Relaxed structures: Fm-3m RbCl(100) on I-42d CuInS2(110)

6 cells of RbCl(100) on 3 of CuInS2(110), with [001] along [1-11]; the film is strained by +3.4% and −2.9% in the plane and +0.2% along its normal. The learned potential PET-MAD placed the film on the substrate, for up to three pairs of terminations. DFT then relaxed up to 6 Å on each side of the interface, with the rest of the substrate held and the rest of the film rigid, and the same atoms of each slab alone.

The interface (36 Cl, 36 Cu, 36 In, 36 Rb and 72 S atoms), relaxed in r2SCAN+rVV10:
216
Lattice="6.7768 0 0 -0.1764 19.1043 0 0 0 56" pbc="T T F"
S 1.046 3.769 7.362
S 5.505 10.137 7.362
S 3.187 16.505 7.362
S 5.702 0.843 7.486
S 3.384 7.211 7.486
S 1.066 13.579 7.486
In 1.35 5.997 8.094
In 5.809 12.365 8.094
In 3.491 18.733 8.094
Cu 5.923 2.984 8.162
Cu 3.605 9.352 8.162
Cu 1.288 15.72 8.162
Cu 2.058 3.312 9.344
Cu 6.517 9.68 9.344
Cu 4.199 16.048 9.344
S 4.342 3.916 9.431
S 2.024 10.284 9.431
S 6.483 16.652 9.431
In 0.067 0.03 9.511
In 4.526 6.399 9.511
In 2.209 12.767 9.511
S 2.329 0.976 9.651
S 0.012 7.344 9.651
S 4.471 13.712 9.651
S 1.138 4.064 11.337
S 5.597 10.432 11.337
S 3.279 16.8 11.337
Cu 3.407 -0.001 11.446
In 5.593 3.179 11.446
Cu 1.089 6.367 11.446
In 3.276 9.547 11.446
Cu 5.548 12.735 11.446
In 0.958 15.915 11.446
S 5.591 0.704 11.571
S 3.273 7.072 11.571
S 0.955 13.44 11.571
S 2.187 0.704 13.283
S 6.646 7.072 13.283
S 4.328 13.44 13.283
Cu 0 0 13.395
In 2.229 3.184 13.395
Cu 4.459 6.368 13.395
In -0.088 9.552 13.395
Cu 2.141 12.736 13.395
In 4.371 15.92 13.395
S 4.546 4.072 13.508
S 2.228 10.441 13.508
S -0.09 16.809 13.508
S 5.705 0.888 15.226
S 3.387 7.256 15.226
S 1.069 13.625 15.226
In 3.388 0 15.339
Cu 5.618 3.184 15.339
In 1.071 6.368 15.339
Cu 3.3 9.552 15.339
In 5.53 12.736 15.339
Cu 0.983 15.92 15.339
S 1.028 3.888 15.452
S 5.487 10.256 15.452
S 3.169 16.624 15.452
S 4.416 3.888 17.17
S 2.099 10.256 17.17
S 6.558 16.624 17.17
In 0 0 17.282
Cu 2.229 3.184 17.282
In 4.459 6.368 17.282
Cu -0.088 9.552 17.282
In 2.141 12.736 17.282
Cu 4.371 15.92 17.282
S 2.316 0.888 17.395
S -0.001 7.256 17.395
S 4.458 13.625 17.395
S 1.157 4.072 19.113
S 5.617 10.441 19.113
S 3.299 16.809 19.113
Cu 3.388 0 19.226
In 5.618 3.184 19.226
Cu 1.071 6.368 19.226
In 3.3 9.552 19.226
Cu 5.53 12.736 19.226
In 0.983 15.92 19.226
S 5.575 0.704 19.339
S 3.257 7.072 19.339
S 0.94 13.44 19.339
S 2.187 0.704 21.057
S 6.646 7.072 21.057
S 4.328 13.44 21.057
Cu 0 0 21.169
In 2.229 3.184 21.169
Cu 4.459 6.368 21.169
In -0.088 9.552 21.169
Cu 2.141 12.736 21.169
In 4.371 15.92 21.169
S 4.546 4.072 21.282
S 2.228 10.441 21.282
S -0.09 16.809 21.282
S 5.705 0.888 23
S 3.387 7.256 23
S 1.069 13.625 23
In 3.388 0 23.113
Cu 5.618 3.184 23.113
In 1.071 6.368 23.113
Cu 3.3 9.552 23.113
In 5.53 12.736 23.113
Cu 0.983 15.92 23.113
S 1.028 3.888 23.226
S 5.487 10.256 23.226
S 3.169 16.624 23.226
S 4.426 3.874 24.941
S 2.113 10.27 24.916
S 6.53 16.623 24.934
In 4.455 6.341 25.038
Cu -0.058 9.538 25.043
Cu 2.212 3.216 25.1
In 2.118 12.76 25.066
Cu 4.335 15.936 25.088
In 6.594 19.099 25.051
S 2.3 0.905 25.16
S 0.001 7.238 25.196
S 4.437 13.635 25.161
S 5.649 10.56 26.811
In 3.411 9.574 26.918
S 3.229 16.812 26.904
Cu 3.275 0.007 27.05
In 5.69 3.185 26.974
S 1.206 4.133 26.971
In 0.904 15.957 27.036
S 5.492 0.717 27.065
S 3.246 7.097 27.091
Cu 5.374 12.858 27.106
S 0.848 13.471 27.087
Cu 0.969 6.471 27.19
In 0.284 9.194 28.249
Cu 2.475 12.58 28.3
Cu 4.83 6.238 28.398
Cu 0.077 18.957 28.417
In 2.402 2.998 28.853
S 2.28 10.422 28.943
In 4.308 15.741 28.857
S 2.243 0.606 28.971
S 4.62 4.081 29.009
S 4.387 13.341 29.07
S 6.547 16.82 29.055
S -0.043 7.028 29.166
Cl 3.162 16.283 31.128
Cl 1.987 3.532 31.395
Rb 2.175 6.784 31.939
Rb 2.745 12.948 32.021
Rb 2.618 0.254 32.112
Rb 5.587 3.467 32.114
Rb 5.799 9.824 32.244
Rb 6.317 16.19 32.229
Cl 5.992 0.275 32.36
Cl 6.197 13.046 32.416
Cl 5.47 6.604 32.453
Cl 2.413 9.853 32.463
Cl 2.574 0.295 35.438
Rb 5.964 0.307 35.52
Rb 2.422 3.499 35.501
Cl 5.807 3.466 35.471
Cl 2.336 6.624 35.472
Rb 5.743 6.682 35.546
Rb 5.957 13.007 35.531
Cl 2.581 13.099 35.471
Cl 5.955 16.233 35.503
Rb 2.443 9.851 35.557
Cl 5.829 9.851 35.559
Rb 2.571 16.22 35.578
Rb 2.56 0.302 38.787
Cl 5.948 0.302 38.787
Cl 2.531 3.486 38.787
Rb 5.919 3.486 38.787
Rb 2.501 6.67 38.787
Cl 5.889 6.67 38.787
Cl 2.472 9.854 38.787
Rb 5.86 9.854 38.787
Rb 2.442 13.038 38.787
Cl 5.831 13.038 38.787
Cl 2.413 16.222 38.787
Rb 5.801 16.222 38.787
Cl 2.56 0.302 42.072
Rb 5.948 0.302 42.072
Rb 2.531 3.486 42.072
Cl 5.919 3.486 42.072
Cl 2.501 6.67 42.072
Rb 5.889 6.67 42.072
Rb 2.472 9.854 42.072
Cl 5.86 9.854 42.072
Cl 2.442 13.038 42.072
Rb 5.831 13.038 42.072
Rb 2.413 16.222 42.072
Cl 5.801 16.222 42.072
Rb 2.572 0.31 45.36
Cl 5.941 0.303 45.364
Cl 2.524 3.487 45.364
Rb 5.932 3.494 45.36
Rb 2.514 6.678 45.36
Cl 5.883 6.671 45.364
Cl 2.465 9.855 45.364
Rb 5.873 9.863 45.36
Rb 2.455 13.047 45.36
Cl 5.824 13.04 45.364
Cl 2.406 16.224 45.364
Rb 5.814 16.231 45.36
Cl 2.56 0.301 48.629
Rb 5.949 0.303 48.626
Rb 2.532 3.487 48.626
Cl 5.919 3.485 48.629
Cl 2.501 6.669 48.629
Rb 5.891 6.671 48.626
Rb 2.473 9.855 48.626
Cl 5.86 9.853 48.629
Cl 2.443 13.037 48.629
Rb 5.832 13.039 48.626
Rb 2.414 16.223 48.626
Cl 5.802 16.221 48.629

The strained slab of Fm-3m RbCl(100) alone (36 Cl and 36 Rb atoms), relaxed in r2SCAN+rVV10:
72
Lattice="6.7768 0 0 -0.1764 19.1043 0 0 0 30.24" pbc="T T F"
Rb 2.545 0.317 6.933
Cl 5.936 0.321 6.925
Cl 2.517 3.505 6.925
Rb 5.911 3.498 6.932
Rb 2.486 6.683 6.933
Cl 5.876 6.685 6.929
Cl 2.464 9.873 6.932
Rb 5.856 9.873 6.937
Rb 2.438 13.056 6.938
Cl 5.824 13.057 6.928
Cl 2.401 16.242 6.931
Rb 5.787 16.24 6.932
Cl 2.556 0.312 10.177
Rb 5.943 0.307 10.185
Rb 2.534 3.497 10.183
Cl 5.918 3.49 10.18
Cl 2.503 6.678 10.183
Rb 5.891 6.677 10.186
Rb 2.481 9.858 10.19
Cl 5.862 9.864 10.18
Cl 2.444 13.047 10.184
Rb 5.834 13.047 10.187
Rb 2.423 16.231 10.193
Cl 5.804 16.23 10.18
Rb 2.558 0.304 13.473
Cl 5.947 0.304 13.473
Cl 2.529 3.488 13.473
Rb 5.917 3.488 13.473
Rb 2.499 6.672 13.473
Cl 5.888 6.672 13.473
Cl 2.47 9.856 13.473
Rb 5.858 9.856 13.473
Rb 2.441 13.04 13.473
Cl 5.829 13.04 13.473
Cl 2.411 16.224 13.473
Rb 5.8 16.224 13.473
Cl 2.558 0.304 16.758
Rb 5.947 0.304 16.758
Rb 2.529 3.488 16.758
Cl 5.917 3.488 16.758
Cl 2.499 6.672 16.758
Rb 5.888 6.672 16.758
Rb 2.47 9.856 16.758
Cl 5.858 9.856 16.758
Cl 2.441 13.04 16.758
Rb 5.829 13.04 16.758
Rb 2.411 16.224 16.758
Cl 5.8 16.224 16.758
Rb 2.571 0.312 20.046
Rb 5.93 3.497 20.046
Rb 2.512 6.681 20.046
Rb 5.871 9.865 20.046
Rb 2.453 13.049 20.046
Rb 5.812 16.233 20.046
Cl 5.94 0.305 20.05
Cl 2.522 3.489 20.05
Cl 5.881 6.673 20.05
Cl 2.463 9.857 20.05
Cl 5.822 13.042 20.05
Cl 2.404 16.226 20.05
Cl 2.558 0.303 23.315
Rb 5.948 0.305 23.312
Rb 2.53 3.489 23.312
Cl 5.917 3.487 23.315
Cl 2.5 6.671 23.315
Rb 5.889 6.673 23.312
Rb 2.471 9.857 23.312
Cl 5.859 9.855 23.315
Cl 2.441 13.04 23.315
Rb 5.83 13.041 23.312
Rb 2.412 16.225 23.312
Cl 5.8 16.224 23.315
